Relaxed structures from a DFT study of BHCl adsorbed on Rh(111)

They can include metastable forms and reference structures, such as a clean host or a free molecule. Learned potentials proposed many of the starting structures, and made any amorphous part.

A slab (BClHRh64), relaxed in rev-vdW-DF2 with the first 32 atoms held:
67
Lattice="10.7803 0 0 -5.3901 9.336 0 0 0 22.5" pbc="T T F"
Rh 0 1.556 6
Rh 2.695 1.556 6
Rh 5.39 1.556 6
Rh 8.085 1.556 6
Rh -1.347 3.89 6
Rh 1.347 3.89 6
Rh 4.043 3.89 6
Rh 6.738 3.89 6
Rh -2.695 6.224 6
Rh 0 6.224 6
Rh 2.695 6.224 6
Rh 5.39 6.224 6
Rh -4.043 8.558 6
Rh -1.348 8.558 6
Rh 1.348 8.558 6
Rh 4.043 8.558 6
Rh 1.347 0.778 8.2
Rh 4.043 0.778 8.2
Rh 6.738 0.778 8.2
Rh 9.433 0.778 8.2
Rh 0 3.112 8.2
Rh 2.695 3.112 8.2
Rh 5.39 3.112 8.2
Rh 8.085 3.112 8.2
Rh -1.347 5.446 8.2
Rh 1.347 5.446 8.2
Rh 4.043 5.446 8.2
Rh 6.738 5.446 8.2
Rh -2.695 7.78 8.2
Rh 0 7.78 8.2
Rh 2.695 7.78 8.2
Rh 5.39 7.78 8.2
Rh 0.002 0 10.352
Rh 2.684 0.001 10.364
Rh 5.39 0 10.372
Rh 1.341 2.338 10.369
Rh 4.036 2.343 10.364
Rh 6.731 2.339 10.367
Rh 9.428 2.335 10.364
Rh -0.003 4.672 10.363
Rh 2.696 4.666 10.352
Rh 5.38 4.688 10.384
Rh 8.076 4.673 10.362
Rh -1.356 7.006 10.367
Rh 1.349 7.007 10.364
Rh 4.027 7.011 10.378
Rh 6.715 7.001 10.384
Rh 2.691 9.332 10.364
Rh -0.017 1.556 12.531
Rh 2.683 1.563 12.53
Rh 5.375 1.565 12.53
Rh 8.075 1.568 12.53
Rh -1.354 3.894 12.527
Rh 1.339 3.905 12.531
Rh 4.027 3.882 12.524
Rh 6.737 3.88 12.527
Rh -2.687 6.23 12.527
Rh -0.016 6.227 12.53
Rh -4.044 8.575 12.524
Rh -1.363 8.566 12.53
Rh 1.318 8.575 12.542
Rh 2.652 6.231 12.6
Rh 5.402 6.217 12.606
Rh 4.015 8.592 12.6
B 3.384 7.382 14.211
Cl 4.907 6.503 14.949
H 2.671 7.794 15.095

A slab (BClHRh64), relaxed in rev-vdW-DF2 with the first 32 atoms held:
67
Lattice="10.7803 0 0 -5.3901 9.336 0 0 0 22.5" pbc="T T F"
Rh 0 1.556 6
Rh 2.695 1.556 6
Rh 5.39 1.556 6
Rh 8.085 1.556 6
Rh -1.347 3.89 6
Rh 1.347 3.89 6
Rh 4.043 3.89 6
Rh 6.738 3.89 6
Rh -2.695 6.224 6
Rh 0 6.224 6
Rh 2.695 6.224 6
Rh 5.39 6.224 6
Rh -4.043 8.558 6
Rh -1.348 8.558 6
Rh 1.348 8.558 6
Rh 4.043 8.558 6
Rh 1.347 0.778 8.2
Rh 4.043 0.778 8.2
Rh 6.738 0.778 8.2
Rh 9.433 0.778 8.2
Rh 0 3.112 8.2
Rh 2.695 3.112 8.2
Rh 5.39 3.112 8.2
Rh 8.085 3.112 8.2
Rh -1.347 5.446 8.2
Rh 1.347 5.446 8.2
Rh 4.043 5.446 8.2
Rh 6.738 5.446 8.2
Rh -2.695 7.78 8.2
Rh 0 7.78 8.2
Rh 2.695 7.78 8.2
Rh 5.39 7.78 8.2
Rh 2.672 -0.001 10.385
Rh 5.381 0.003 10.368
Rh 8.087 0.005 10.365
Rh 10.765 0.009 10.377
Rh 1.351 2.334 10.351
Rh 4.032 2.335 10.364
Rh 6.737 2.334 10.373
Rh 9.429 2.33 10.365
Rh -0.006 4.669 10.364
Rh 2.688 4.672 10.369
Rh 5.384 4.677 10.364
Rh 8.078 4.674 10.368
Rh -4.054 7.022 10.385
Rh -1.357 7.007 10.362
Rh 1.344 7.006 10.364
Rh 4.044 6.999 10.351
Rh 2.693 1.574 12.524
Rh 5.374 1.564 12.531
Rh 8.054 1.574 12.544
Rh -1.359 3.904 12.53
Rh 1.33 3.889 12.53
Rh 4.03 3.897 12.53
Rh 6.722 3.899 12.531
Rh -2.697 6.215 12.528
Rh -0.007 6.228 12.527
Rh 2.687 6.24 12.53
Rh 5.373 6.217 12.524
Rh -1.341 8.564 12.528
Rh 1.329 8.561 12.53
Rh -0.031 1.592 12.596
Rh -4.034 8.552 12.609
Rh 3.996 8.566 12.596
B 10.104 0.39 14.207
Cl -4.545 8.839 14.948
H 9.394 0.803 15.094
